Relaxed structures: P63/mmc Tc(0001) on P21/c La2SiO5(10-1)

11 cells of Tc(0001) on 1 of La2SiO5(10-1), with [5-4-10] along [010]; the film is strained by +4.9% and −2.7% in the plane and −0.5% along its normal. The learned potential PET-MAD placed the film on the substrate, for up to three pairs of terminations. DFT then relaxed up to 6 Å on each side of the interface, with the rest of the substrate held and the rest of the film rigid, and the same atoms of each slab alone.

The interface (La24O60Si12Tc66), relaxed in r2SCAN+rVV10:
162
Lattice="7.5015 0 0 0 9.6815 0 0 0 44.8" pbc="T T F"
O 0.63 5.784 7.085
O 3.933 2.327 7.36
O 2.765 9.475 7.512
O 5.666 4.455 7.638
O 6.577 9.468 7.74
La 2.704 4.431 7.926
La 0.912 8.067 8.006
Si 6.987 5.23 8.126
Si 3.107 1.221 8.22
La 6.189 2.09 8.402
La 4.736 8.185 8.42
O 2.886 6.65 8.707
O 1.835 1.996 8.821
O 0.354 4.16 9.032
O 6.573 6.587 8.977
O 4.261 0.769 9.338
O 3.221 4.271 10.207
O 7.186 0.875 10.507
O 0.989 8.155 10.506
O 5.615 2.994 10.674
O 4.704 7.979 10.763
La 1.105 2.954 11.018
La 2.807 6.578 11.15
Si 4.332 3.73 11.3
Si 0.565 9.488 11.371
La 6.574 6.623 11.509
La 4.902 0.577 11.642
O 0.968 5.253 11.917
O 1.84 0.545 12.002
O 4.744 5.077 12.131
O 3.47 2.673 12.201
O 6.971 8.917 12.46
O 0.531 2.815 13.397
O 2.757 6.654 13.726
O 4.032 9.059 13.656
O 5.646 1.493 13.862
O 6.553 6.493 13.944
La 2.596 1.499 14.231
La 0.935 5.102 14.345
Si 6.917 2.261 14.478
Si 3.166 8.004 14.564
La 4.686 5.163 14.697
La 6.347 8.767 14.81
O 2.802 3.772 15.098
O 1.895 8.772 15.18
O 6.508 3.611 15.316
O 0.281 1.207 15.385
O 4.281 7.45 15.645
O 3.22 1.348 16.582
O 7.221 7.592 16.841
O 0.994 5.188 16.91
O 5.607 0.027 17.046
O 4.699 5.026 17.128
La 1.155 0.032 17.416
La 2.816 3.636 17.529
Si 4.335 0.794 17.662
Si 0.585 6.538 17.749
La 6.566 3.696 17.882
La 4.905 7.3 17.995
O 0.948 2.306 18.283
O 1.856 7.306 18.365
O 4.744 2.144 18.5
O 3.47 9.422 18.57
O 6.971 5.984 18.829
O 0.531 9.563 19.766
O 4.049 6.121 20.013
O 2.755 3.733 20.102
O 5.657 8.247 20.249
O 6.547 3.558 20.314
La 2.589 8.24 20.6
La 0.932 2.169 20.697
Si 3.175 5.086 20.927
Si 6.926 9.015 20.867
La 4.682 2.23 21.072
La 6.371 5.854 21.185
O 2.802 0.85 21.473
O 1.929 5.88 21.55
O 6.506 0.675 21.718
O 0.297 7.974 21.781
O 4.285 4.524 22.014
O 3.201 8.134 22.927
O 7.344 4.744 23.139
O 0.971 2.244 23.218
O 5.585 6.818 23.409
O 4.64 2.105 23.526
La 2.764 0.708 23.892
La 1.177 6.786 23.863
Si 0.617 3.621 24.026
Si 4.317 7.596 24.001
La 6.545 0.772 24.288
La 4.758 4.378 24.355
O 1.947 4.269 24.695
O 0.907 8.971 24.709
O 3.425 6.54 24.876
O 4.662 8.957 24.852
O 6.896 3.119 24.998
Tc 0.982 8.545 26.88
Tc 2.307 4.038 26.972
Tc 3.075 6.662 27.036
Tc 3.849 9.332 27.045
Tc 1.718 1.418 27.141
Tc 4.375 2.28 27.142
Tc 7.083 3.154 27.102
Tc 0.302 5.811 27.131
Tc 5.801 7.555 27.131
Tc 6.464 0.542 27.245
Tc 5.089 4.932 27.208
Tc 2.835 2.548 29.136
Tc 0.806 4.287 29.104
Tc 3.447 5.173 29.133
Tc 1.47 6.977 29.067
Tc 4.16 7.801 29.1
Tc 6.968 8.681 29.146
Tc 2.154 9.559 29.062
Tc 4.818 0.743 29.184
Tc 0.117 1.672 29.191
Tc 5.571 3.41 29.172
Tc 6.268 6.064 29.172
Tc 6.44 0.563 31.41
Tc 1.673 1.44 31.397
Tc 4.386 2.325 31.402
Tc 7.12 3.22 31.4
Tc 2.347 4.081 31.403
Tc 5.059 4.972 31.403
Tc 0.306 5.855 31.398
Tc 3.02 6.715 31.389
Tc 5.744 7.616 31.389
Tc 0.995 8.493 31.391
Tc 3.7 9.357 31.401
Tc 4.851 0.755 33.486
Tc 0.078 1.635 33.486
Tc 2.805 2.515 33.486
Tc 5.533 3.395 33.486
Tc 0.76 4.276 33.486
Tc 3.487 5.156 33.486
Tc 6.215 6.036 33.486
Tc 1.442 6.916 33.486
Tc 4.169 7.796 33.486
Tc 6.897 8.676 33.486
Tc 2.123 9.556 33.486
Tc 6.429 0.535 35.675
Tc 1.656 1.415 35.675
Tc 4.383 2.295 35.675
Tc 7.111 3.175 35.675
Tc 2.337 4.055 35.675
Tc 5.065 4.935 35.675
Tc 0.292 5.815 35.675
Tc 3.019 6.696 35.675
Tc 5.747 7.576 35.675
Tc 0.974 8.456 35.675
Tc 3.701 9.336 35.675
Tc 4.862 0.717 37.754
Tc 0.089 1.597 37.754
Tc 2.817 2.477 37.754
Tc 5.544 3.357 37.754
Tc 0.771 4.237 37.754
Tc 3.498 5.118 37.754
Tc 6.226 5.998 37.754
Tc 1.453 6.878 37.754
Tc 4.18 7.758 37.754
Tc 6.908 8.638 37.754
Tc 2.135 9.518 37.754

The strained slab of P63/mmc Tc(0001) alone (Tc66), relaxed in r2SCAN+rVV10:
66
Lattice="7.5015 0 0 0 9.6815 0 0 0 24" pbc="T T F"
Tc 6.408 0.55 6.701
Tc 1.635 1.43 6.701
Tc 4.362 2.31 6.701
Tc 7.09 3.19 6.701
Tc 2.317 4.07 6.701
Tc 5.044 4.95 6.701
Tc 0.271 5.83 6.701
Tc 2.998 6.711 6.701
Tc 5.726 7.591 6.701
Tc 0.953 8.471 6.701
Tc 3.68 9.351 6.701
Tc 4.825 0.802 8.716
Tc 0.051 1.682 8.716
Tc 2.779 2.562 8.716
Tc 5.507 3.442 8.716
Tc 0.733 4.323 8.716
Tc 3.461 5.203 8.716
Tc 6.189 6.083 8.716
Tc 1.415 6.963 8.716
Tc 4.143 7.843 8.716
Tc 6.871 8.723 8.716
Tc 2.097 9.604 8.716
Tc 6.364 0.618 10.986
Tc 1.591 1.498 10.986
Tc 4.319 2.378 10.986
Tc 7.046 3.258 10.986
Tc 2.273 4.138 10.986
Tc 5.001 5.019 10.986
Tc 0.227 5.899 10.986
Tc 2.955 6.779 10.986
Tc 5.683 7.659 10.986
Tc 0.909 8.539 10.986
Tc 3.637 9.419 10.986
Tc 4.783 0.803 13.072
Tc 0.009 1.683 13.072
Tc 2.737 2.563 13.072
Tc 5.465 3.443 13.072
Tc 0.691 4.324 13.072
Tc 3.419 5.204 13.072
Tc 6.147 6.084 13.072
Tc 1.373 6.964 13.072
Tc 4.101 7.844 13.072
Tc 6.829 8.724 13.072
Tc 2.055 9.604 13.072
Tc 6.361 0.583 15.261
Tc 1.587 1.463 15.261
Tc 4.315 2.343 15.261
Tc 7.043 3.223 15.261
Tc 2.269 4.103 15.261
Tc 4.997 4.984 15.261
Tc 0.223 5.864 15.261
Tc 2.951 6.744 15.261
Tc 5.679 7.624 15.261
Tc 0.905 8.504 15.261
Tc 3.633 9.384 15.261
Tc 4.794 0.765 17.34
Tc 0.02 1.645 17.34
Tc 2.748 2.525 17.34
Tc 5.476 3.405 17.34
Tc 0.702 4.286 17.34
Tc 3.43 5.166 17.34
Tc 6.158 6.046 17.34
Tc 1.384 6.926 17.34
Tc 4.112 7.806 17.34
Tc 6.84 8.686 17.34
Tc 2.066 9.566 17.34
